Relaxed structures from a DFT study of these cases:
- solid In(C5H15N2Si)3 (C5H15N2Si has SMILES CN(C)[N-][Si](C)(C)C); molecular crystal, 4 formula units per primitive cell
- gaseous In(C5H15N2Si)3 (C5H15N2Si has SMILES CN(C)[N-][Si](C)(C)C); 4 formula units per primitive cell

They can include metastable forms, forms that only their symmetry keeps from distorting, and reference structures, such as a clean host or a free molecule. Many lattices were held, and may come from another functional.

The crystal (In(C5H15N2Si)3), relaxed in rev-vdW-DF2 with the lattice free:
{"group": "P-1", "cell": {"a": 14.184, "b": 14.435, "c": 14.525, "alpha": 73.64, "beta": 72.71, "gamma": 74.33}, "sites": [["C", "2i", 0.0575, 0.4078, 0.6078], ["C", "2i", 0.0686, 0.1708, 0.8742], ["C", "2i", 0.0717, 0.0739, 0.1432], ["C", "2i", 0.0862, 0.6863, 0.6019], ["C", "2i", 0.0893, 0.8058, 0.1685], ["C", "2i", 0.0948, 0.4002, 0.929], ["C", "2i", 0.1054, 0.8578, 0.4211], ["C", "2i", 0.1094, 0.9098, 0.679], ["C", "2i", 0.1246, 0.3817, 0.4425], ["C", "2i", 0.1274, 0.5637, 0.8894], ["C", "2i", 0.1415, 0.8823, 0.8875], ["C", "2i", 0.1592, 0.3158, 0.1866], ["C", "2i", 0.1702, 0.0912, 0.3977], ["C", "2i", 0.1832, 0.5286, 0.1444], ["C", "2i", 0.2103, 0.646, 0.4023], ["C", "2i", 0.3209, 0.4566, 0.6224], ["C", "2i", 0.3251, 0.1414, 0.0206], ["C", "2i", 0.3494, 0.7038, 0.6634], ["C", "2i", 0.3531, 0.0197, 0.6658], ["C", "2i", 0.3535, 0.8677, 0.1993], ["C", "2i", 0.3621, 0.1896, 0.5882], ["C", "2i", 0.3634, 0.9413, 0.4413], ["C", "2i", 0.3655, 0.138, 0.8486], ["C", "2i", 0.37, 0.3676, 0.1009], ["C", "2i", 0.3769, 0.1513, 0.3276], ["C", "2i", 0.3894, 0.6734, 0.1311], ["C", "2i", 0.3997, 0.6045, 0.8642], ["C", "2i", 0.4049, 0.8705, 0.9793], ["C", "2i", 0.4362, 0.4073, 0.3305], ["C", "2i", 0.4953, 0.3835, 0.621], ["H", "2i", 0.0093, 0.5922, 0.3297], ["H", "2i", 0.0175, 0.4321, 0.9198], ["H", "2i", 0.0255, 0.736, 0.643], ["H", "2i", 0.0277, 0.2046, 0.9379], ["H", "2i", 0.045, 0.9052, 0.4652], ["H", "2i", 0.0502, 0.5929, 0.8791], ["H", "2i", 0.0569, 0.9433, 0.6301], ["H", "2i", 0.0698, 0.154, 0.1197], ["H", "2i", 0.0727, 0.6107, 0.6333], ["H", "2i", 0.0734, 0.7449, 0.2341], ["H", "2i", 0.0741, 0.4823, 0.5805], ["H", "2i", 0.0775, 0.3422, 0.1927], ["H", "2i", 0.0956, 0.3305, 0.985], ["H", "2i", 0.0968, 0.2296, 0.8105], ["H", "2i", 0.1016, 0.555, 0.1501], ["H", "2i", 0.1039, 0.8871, 0.3427], ["H", "2i", 0.1064, 0.3621, 0.3829], ["H", "2i", 0.1071, 0.0416, 0.0776], ["H", "2i", 0.1144, 0.9109, 0.9558], ["H", "2i", 0.1172, 0.8292, 0.6931], ["H", "2i", 0.1203, 0.0426, 0.196], ["H", "2i", 0.1231, 0.356, 0.6355], ["H", "2i", 0.1232, 0.0408, 0.4514], ["H", "2i", 0.127, 0.1675, 0.3954], ["H", "2i", 0.1286, 0.774, 0.1032], ["H", "2i", 0.1344, 0.115, 0.8925], ["H", "2i", 0.1385, 0.4573, 0.4173], ["H", "2i", 0.1389, 0.8452, 0.1816], ["H", "2i", 0.1404, 0.8028, 0.9085], ["H", "2i", 0.1446, 0.383, 0.8572], ["H", "2i", 0.1487, 0.6159, 0.9183], ["H", "2i", 0.1579, 0.6882, 0.6159], ["H", "2i", 0.1714, 0.3001, 0.2614], ["H", "2i", 0.1777, 0.8651, 0.4294], ["H", "2i", 0.1802, 0.5569, 0.8164], ["H", "2i", 0.1819, 0.2453, 0.1629], ["H", "2i", 0.1824, 0.0756, 0.3244], ["H", "2i", 0.184, 0.9268, 0.6386], ["H", "2i", 0.1946, 0.3297, 0.4592], ["H", "2i", 0.1961, 0.5181, 0.2184], ["H", "2i", 0.2086, 0.5669, 0.428], ["H", "2i", 0.2207, 0.8898, 0.8548], ["H", "2i", 0.2216, 0.6652, 0.3214], ["H", "2i", 0.2221, 0.5871, 0.0942], ["H", "2i", 0.2596, 0.2043, 0.0143], ["H", "2i", 0.262, 0.5228, 0.6326], ["H", "2i", 0.2694, 0.7151, 0.7036], ["H", "2i", 0.274, 0.8948, 0.1954], ["H", "2i", 0.2768, 0.6567, 0.4197], ["H", "2i", 0.2867, 0.0384, 0.7269], ["H", "2i", 0.2928, 0.3915, 0.6765], ["H", "2i", 0.2962, 0.2191, 0.6451], ["H", "2i", 0.2981, 0.0721, 0.0402], ["H", "2i", 0.3043, 0.2033, 0.8308], ["H", "2i", 0.3071, 0.6854, 0.1414], ["H", "2i", 0.3162, 0.8901, 0.493], ["H", "2i", 0.3209, 0.601, 0.9037], ["H", "2i", 0.3233, 0.8936, 0.9828], ["H", "2i", 0.3339, 0.4457, 0.5472], ["H", "2i", 0.3348, 0.0707, 0.8689], ["H", "2i", 0.3367, 0.2285, 0.3109], ["H", "2i", 0.3499, 0.9499, 0.6514], ["H", "2i", 0.3539, 0.6949, 0.5891], ["H", "2i", 0.3547, 0.8229, 0.2744], ["H", "2i", 0.3568, 0.1446, 0.0799], ["H", "2i", 0.364, 0.2443, 0.5178], ["H", "2i", 0.3764, 0.7716, 0.6539], ["H", "2i", 0.3797, 0.3576, 0.1758], ["H", "2i", 0.3856, 0.9328, 0.1888], ["H", "2i", 0.3856, 0.4639, 0.2885], ["H", "2i", 0.3883, 0.9202, 0.3691], ["H", "2i", 0.4011, 0.124, 0.2586], ["H", "2i", 0.4042, 0.2973, 0.0772], ["H", "2i", 0.4079, 0.6244, 0.1995], ["H", "2i", 0.4133, 0.4234, 0.052], ["H", "2i", 0.4134, 0.6757, 0.8659], ["H", "2i", 0.4177, 0.3351, 0.3405], ["H", "2i", 0.4194, 0.4233, 0.4043], ["H", "2i", 0.4226, 0.0099, 0.6898], ["H", "2i", 0.425, 0.6342, 0.0702], ["H", "2i", 0.4274, 0.1364, 0.7818], ["H", "2i", 0.4309, 0.9313, 0.469], ["H", "2i", 0.4316, 0.1804, 0.6118], ["H", "2i", 0.4364, 0.6043, 0.3672], ["H", "2i", 0.437, 0.9373, 0.9581], ["H", "2i", 0.4397, 0.8286, 0.9204], ["H", "2i", 0.4454, 0.15, 0.3495], ["H", "2i", 0.4493, 0.5461, 0.9059], ["H", "2i", 0.4773, 0.3134, 0.6726], ["H", "2i", 0.4899, 0.6237, 0.4558], ["In", "2i", 0.1174, 0.1588, 0.6263], ["In", "2i", 0.3519, 0.3757, 0.8653], ["N", "2i", 0.0029, 0.1248, 0.8495], ["N", "2i", 0.0152, 0.2816, 0.5632], ["N", "2i", 0.0397, 0.3768, 0.5288], ["N", "2i", 0.0555, 0.0779, 0.7691], ["N", "2i", 0.1308, 0.4689, 0.9599], ["N", "2i", 0.2288, 0.4275, 0.9774], ["N", "2i", 0.265, 0.1099, 0.5406], ["N", "2i", 0.3522, 0.0966, 0.576], ["N", "2i", 0.395, 0.4841, 0.7353], ["N", "2i", 0.4024, 0.1461, 0.9283], ["N", "2i", 0.4132, 0.4672, 0.6389], ["N", "2i", 0.4433, 0.2325, 0.9013], ["Si", "2i", 0.0591, 0.9517, 0.799], ["Si", "2i", 0.0932, 0.725, 0.4649], ["Si", "2i", 0.2329, 0.4098, 0.0996], ["Si", "2i", 0.2942, 0.0738, 0.4291], ["Si", "2i", 0.4265, 0.5936, 0.7324], ["Si", "2i", 0.4286, 0.795, 0.1023]]}

A free molecule (15 C, 45 H, 1 In, 6 N and 3 Si atoms), relaxed in rev-vdW-DF2:
70
pbc="F F F"
H -3.915 -1.12 -0.251
H -4.555 -0.73 1.382
H -2.887 -1.389 1.197
H -2.062 0.707 2.431
H -3.784 1.227 2.518
H -2.564 2.288 1.747
H 0.704 -3.998 -0.403
H -0.699 -4.562 -1.373
H -0.921 -3.292 -0.114
H -1.878 -1.801 -1.973
H -1.576 -3.168 -3.105
H -0.844 -1.564 -3.421
H -0.451 -0.933 3.946
H 0.625 -2.357 4.153
H -0.328 -2.154 2.636
H 1.904 -2.269 1.372
H 2.704 -2.449 2.976
H 3.175 -1.11 1.884
H 0.059 2.293 -2.078
H -0.844 2.204 -3.603
H -0.27 0.708 -2.83
H -3.362 -0.124 -3.17
H -3.894 1.509 -3.643
H -4.595 0.73 -2.206
H -3.783 3.332 -0.614
H -3.1 3.956 -2.135
H -2.091 3.896 -0.668
H 3.619 -2.847 -0.41
H 4.462 -2.634 -1.965
H 3.048 -3.708 -1.862
H 2.417 1.152 -1.551
H 4.032 0.422 -1.455
H 2.915 0.278 -0.078
H 1.838 -2.056 -4.265
H 3.308 -1.053 -4.215
H 1.705 -0.282 -4.125
H -0.73 2.188 4.006
H 0.671 3.173 4.493
H 0.618 1.444 4.904
H 3.449 1.209 3.527
H 3.332 2.948 3.166
H 3.656 1.79 1.852
H 1.301 2.798 0.233
H 0.802 3.968 1.47
H -0.369 2.776 0.861
N -3.157 0.636 0.602
N 0.067 -2.673 -1.894
N 1.341 -0.854 2.865
N -2.027 0.671 -0.264
N 0.721 -1.556 -1.3
N 0.857 0.141 1.969
In -0.224 -0.371 0.202
C -3.661 -0.718 0.74
C -2.877 1.245 1.894
C -0.226 -3.688 -0.899
C -1.122 -2.281 -2.636
C 0.244 -1.614 3.435
C 2.333 -1.718 2.241
C -0.693 1.705 -2.631
C -3.663 0.861 -2.781
C -2.873 3.363 -1.233
C 3.471 -2.758 -1.498
C 2.974 0.277 -1.178
C 2.289 -1.161 -3.807
C 0.365 2.181 4.124
C 3.091 1.941 2.786
C 0.686 2.922 1.14
Si -2.324 1.622 -1.694
Si 2.328 -1.323 -1.932
Si 1.238 1.753 2.509
